Relaxed structures: SrPbAsI

In SrPbAsI, every I atom was replaced by Cl or Br. Each began in the structure of SrPbAsI, and the atoms and the lattice relaxed within its symmetry.

SrPbAsBr (Pmm2), held on the lattice of SrPbAsI, relaxed in PBE+D3(BJ):
{"group": "Pmm2", "cell": {"a": 4.34, "b": 5.015, "c": 8.315}, "sites": [["As", "1c", 0.5, 0, 0.3018], ["Br", "1b", 0, 0.5, 0.8533], ["Pb", "1a", 0, 0, 0.5135], ["Sr", "1d", 0.5, 0.5, 0.0953]]}
